Relaxed surfaces of Sc3CuSi2 (Pnma)

Miller indices refer to the conventional cell with roughly a = 10.7 Å, b = 4.0 Å, c = 10.4 Å. A slab's termination, or an adsorbate's site, needn't be the most stable one. Unless it was free, the lattice is the bulk crystal's, which may come from another functional.

A (101) slab (8 Cu, 24 Sc and 16 Si atoms), relaxed in r2SCAN with the first 20 atoms held:
48
Lattice="3.9676 0 0 0 14.9161 0 0 0 29.5812" pbc="T T F"
Sc 2.976 7.428 11.746
Si 0.992 12.566 12.303
Sc 2.976 10.575 12.495
Si 2.976 4.813 12.595
Cu 0.992 3.6 13.06
Si 0.992 1.247 13.348
Si 0.992 8.734 13.377
Sc 2.976 14.255 13.487
Sc 0.992 5.976 14.298
Sc 2.976 2.862 14.674
Sc 0.992 11.685 14.908
Sc 2.976 8.572 15.283
Sc 0.992 0.292 16.094
Si 2.976 5.814 16.204
Si 2.976 13.3 16.233
Cu 2.976 10.948 16.522
Si 0.992 9.735 16.987
Sc 0.992 3.972 17.087
Si 2.976 1.981 17.278
Sc 0.992 7.119 17.836
Sc 0.992 4.512 7.552
Sc 2.976 1.171 8.079
Si 2.976 5.987 8.83
Sc 0.992 7.824 8.84
Cu 2.976 3.622 8.943
Si 2.976 13.556 8.869
Si 0.992 2.41 9.477
Sc 0.992 11.63 9.526
Si 2.976 9.609 9.796
Sc 0.992 14.733 10.47
Sc 0.992 5.03 10.646
Cu 0.992 9.177 11.052
Cu 2.976 12.955 11.105
Sc 2.976 2.208 11.528
Sc 0.992 12.339 18.053
Cu 0.992 1.592 18.476
Cu 2.976 5.37 18.53
Sc 2.976 9.517 18.935
Sc 2.976 14.731 19.112
Si 0.992 4.938 19.785
Sc 2.976 2.918 20.056
Si 2.976 12.137 20.104
Cu 0.992 10.925 20.638
Si 0.992 0.991 20.712
Sc 2.976 6.724 20.742
Si 0.992 8.56 20.752
Sc 0.992 13.376 21.502
Sc 2.976 10.036 22.029

A (001) slab (4 Cu, 12 Sc and 8 Si atoms), relaxed in r2SCAN with the first 10 atoms held:
24
Lattice="3.9676 0 0 0 10.6123 0 0 0 24.2565" pbc="T T F"
Sc 0.992 6.65 10.194
Sc 0.992 10.035 10.77
Cu 0.992 3.908 10.935
Si 2.976 5.099 11.457
Sc 2.976 2.25 11.566
Sc 2.976 7.556 12.691
Si 2.976 10.405 12.8
Cu 0.992 9.215 13.321
Sc 0.992 4.729 13.486
Sc 0.992 1.344 14.062
Sc 0.992 8.477 7.648
Si 0.992 5.632 7.659
Cu 2.976 6.706 8.076
Sc 2.976 0.573 8.394
Sc 2.976 4.026 8.745
Si 0.992 2.013 9.509
Si 2.976 8.612 9.533
Si 2.976 3.306 14.724
Si 0.992 7.319 14.748
Sc 2.976 9.332 15.512
Sc 2.976 5.879 15.862
Cu 2.976 1.4 16.18
Si 0.992 0.326 16.597
Sc 0.992 3.171 16.608

A (013) slab (16 Cu, 48 Sc and 32 Si atoms), relaxed in r2SCAN:
96
Lattice="10.6123 0 0 0 15.8602 0 0 0 24.1075" pbc="T T F"
Si 7.331 1.852 7.529
Si 8.588 9.782 7.529
Si 5.437 6.896 7.62
Si 10.481 14.826 7.62
Sc 5.925 4.171 7.904
Sc 8.202 6.978 7.923
Sc 9.994 12.101 7.904
Sc 7.716 14.908 7.923
Cu 1.311 4.018 7.978
Cu 3.995 11.948 7.978
Sc 1.434 1.232 8.122
Sc 3.872 9.162 8.122
Cu 9.403 1.014 8.294
Sc 9.217 3.743 8.318
Cu 6.516 8.944 8.294
Sc 6.701 11.674 8.318
Sc 4.977 0.928 8.523
Si 0.206 6.041 8.504
Sc 0.33 8.858 8.523
Si 5.1 13.971 8.504
Sc 3.14 5.951 8.623
Sc 2.166 13.882 8.623
Si 3.369 3.141 8.702
Si 1.937 11.071 8.702
Si 7.373 4.818 10.062
Si 8.546 12.748 10.062
Si 10.468 2.008 10.205
Cu 1.467 7.185 10.232
Si 5.451 9.939 10.205
Cu 3.84 15.115 10.232
Sc 7.619 1.815 10.346
Sc 8.299 9.745 10.346
Sc 5.866 7.126 10.422
Sc 10.053 15.056 10.422
Sc 1.366 4.309 10.648
Sc 3.94 12.239 10.648
Sc 9.319 6.672 10.922
Sc 6.599 14.602 10.922
Sc 4.781 3.88 11.041
Sc 0.525 11.81 11.041
Sc 2.273 1.16 11.162
Cu 9.214 3.783 11.155
Sc 3.034 9.09 11.162
Cu 6.704 11.713 11.155
Si 5.115 1.052 11.259
Si 0.191 8.982 11.259
Si 3.295 6.19 11.435
Si 2.011 14.12 11.435
Si 7.317 7.726 12.673
Si 8.601 15.656 12.673
Si 10.422 4.934 12.848
Si 5.497 12.864 12.848
Sc 7.579 4.825 12.945
Sc 8.34 12.755 12.945
Cu 3.908 2.202 12.952
Cu 1.398 10.132 12.952
Sc 10.088 2.105 13.066
Sc 5.831 10.035 13.066
Sc 1.293 7.244 13.186
Sc 4.013 15.174 13.186
Sc 6.672 1.677 13.46
Sc 9.246 9.607 13.46
Sc 4.747 6.79 13.685
Sc 0.56 14.72 13.685
Sc 2.313 4.17 13.761
Sc 2.993 12.101 13.761
Si 5.161 3.977 13.903
Cu 9.146 6.731 13.876
Si 0.145 11.907 13.903
Cu 6.773 14.661 13.876
Si 2.067 1.167 14.046
Si 3.239 9.097 14.046
Si 8.675 2.845 15.406
Si 7.243 10.775 15.406
Sc 8.446 0.034 15.485
Sc 7.472 7.964 15.485
Sc 10.283 5.058 15.584
Si 10.406 7.874 15.604
Sc 5.636 12.988 15.584
Si 5.512 15.805 15.604
Sc 3.911 2.242 15.789
Cu 4.097 4.972 15.814
Sc 1.395 10.172 15.789
Cu 1.209 12.902 15.814
Sc 6.74 4.753 15.985
Sc 9.178 12.683 15.985
Cu 6.617 1.967 16.129
Cu 9.302 9.898 16.129
Sc 0.619 1.815 16.203
Sc 2.41 6.937 16.184
Sc 4.687 9.745 16.203
Sc 2.896 14.867 16.184
Si 5.175 7.019 16.488
Si 0.131 14.949 16.488
Si 2.025 4.134 16.579
Si 3.281 12.064 16.579

A (102) slab (12 Cu, 36 Sc and 24 Si atoms), relaxed in r2SCAN:
72
Lattice="3.9676 0 0 0 23.6718 0 0 0 29.0383" pbc="T T F"
Sc 2.976 22.116 7.619
Sc 0.992 8.019 8.4
Si 2.976 6.187 8.601
Si 2.976 10.003 8.614
Sc 2.976 12.621 8.605
Sc 2.976 18.85 8.593
Si 0.992 20.682 8.82
Sc 0.992 16.158 9.072
Cu 0.992 23.08 9.103
Si 2.976 0.646 9.228
Cu 0.992 5.314 9.386
Sc 2.976 3.384 9.52
Si 0.992 13.445 10.22
Cu 2.976 14.76 10.172
Cu 2.976 8.362 10.279
Sc 0.992 10.546 10.453
Sc 2.976 21.862 10.698
Si 2.976 17.054 10.823
Sc 0.992 18.925 11.168
Sc 0.992 1.037 11.29
Si 0.992 3.89 11.324
Sc 2.976 5.915 11.372
Si 0.992 7.908 11.515
Sc 2.976 12.626 12.13
Sc 0.992 15.578 12.197
Si 2.976 20.093 12.824
Si 2.976 0.328 13.056
Sc 2.976 3.17 13.144
Sc 2.976 9.187 13.07
Sc 0.992 22.003 13.356
Si 0.992 11.067 13.466
Sc 0.992 6.429 13.806
Cu 0.992 19.251 13.836
Si 2.976 14.734 13.975
Sc 2.976 17.486 13.993
Cu 0.992 13.41 14.096
Cu 2.976 5.156 14.943
Sc 0.992 1.08 15.045
Si 0.992 3.832 15.063
Sc 2.976 12.137 15.232
Cu 2.976 22.986 15.202
Si 2.976 7.498 15.572
Sc 2.976 20.234 15.682
Sc 0.992 15.395 15.894
Sc 0.992 9.379 15.968
Si 0.992 18.238 15.982
Si 0.992 22.145 16.214
Sc 2.976 2.988 16.841
Sc 0.992 5.94 16.909
Si 2.976 10.658 17.523
Sc 0.992 12.651 17.666
Si 2.976 14.676 17.714
Sc 2.976 17.529 17.749
Sc 2.976 23.312 17.871
Si 0.992 1.512 18.215
Sc 0.992 20.375 18.341
Sc 2.976 8.02 18.585
Si 2.976 5.121 18.818
Cu 0.992 10.204 18.759
Cu 0.992 3.805 18.866
Sc 0.992 15.182 19.518
Cu 2.976 13.252 19.652
Si 0.992 17.919 19.81
Cu 2.976 19.157 19.936
Sc 2.976 2.408 19.966
Si 2.976 21.556 20.218
Sc 0.992 5.945 20.434
Si 0.992 8.563 20.425
Si 0.992 12.378 20.438
Sc 0.992 23.388 20.445
Sc 2.976 10.547 20.638
Sc 0.992 20.122 21.419
